Relaxed crystal structures

BaSrDyBiO6 (F-43m), relaxed in r2SCAN:
{"group": "F-43m", "cell": {"a": 8.554}, "sites": [["Ba", "4a", 0, 0, 0], ["Sr", "4b", 0.5, 0.5, 0.5], ["Dy", "4c", 0.25, 0.25, 0.25], ["Bi", "4d", 0.75, 0.75, 0.75], ["O", "24g", 0.5069, 0.25, 0.25]]}

SrZrSe3 (Pnma), relaxed in r2SCAN:
{"group": "Pnma", "cell": {"a": 9.047, "b": 3.984, "c": 14.56}, "sites": [["Sr", "4c", 0.0596, 0.25, 0.1792], ["Zr", "4c", 0.3282, 0.25, 0.9439], ["Se", "4c", 0.2094, 0.25, 0.7824], ["Se", "4c", 0.3389, 0.25, 0.5151], ["Se", "4c", 0.4845, 0.25, 0.1069]]}

SrZn(CO3)2 (R-3), relaxed in r2SCAN:
{"group": "R-3", "cell": {"a": 4.906, "c": 16.633}, "sites": [["Sr", "3a", 0, 0, 0], ["Zn", "3b", 0, 0, 0.5], ["C", "6c", 0, 0, 0.2391], ["O", "18f", 0.0502, 0.2836, 0.2411]]}

Sr2ZnTeO6 (C2/m), relaxed in r2SCAN:
{"group": "C2/m", "cell": {"a": 9.705, "b": 5.609, "c": 5.668, "beta": 125.54}, "sites": [["Sr", "4i", 0.25, 0, 0.7474], ["Zn", "2a", 0, 0, 0], ["Te", "2d", 0, 0.5, 0.5], ["O", "4i", 0.2601, 0, 0.2039], ["O", "8j", 0.0297, 0.2591, 0.2921]]}

Sr2ZnTeO6 (P21/c), relaxed in r2SCAN:
{"group": "P2_1/n", "cell": {"a": 5.651, "b": 5.611, "c": 7.924, "beta": 90.11}, "sites": [["Sr", "4e", 0.9973, 0.0141, 0.2498], ["Zn", "2c", 0.5, 0, 0.5], ["Te", "2b", 0.5, 0, 0], ["O", "4e", 0.0539, 0.4951, 0.2605], ["O", "4e", 0.7188, 0.2596, 0.0282], ["O", "4e", 0.7569, 0.7786, 0.0283]]}

Sr2ZnTeO6 (I4/m), relaxed in r2SCAN:
{"group": "I4/m", "cell": {"a": 5.572, "c": 8.079}, "sites": [["Sr", "4d", 0, 0.5, 0.25], ["Zn", "2a", 0, 0, 0], ["Te", "2b", 0, 0, 0.5], ["O", "4e", 0, 0, 0.262], ["O", "8h", 0.3009, 0.2186, 0]]}

BaSrMgTeO6 (F-43m), relaxed in r2SCANh:
{"group": "F-43m", "cell": {"a": 8.013}, "sites": [["Ba", "4a", 0, 0, 0], ["Sr", "4b", 0.5, 0.5, 0.5], ["Mg", "4c", 0.25, 0.25, 0.25], ["Te", "4d", 0.75, 0.75, 0.75], ["O", "24g", 0.5107, 0.25, 0.25]]}
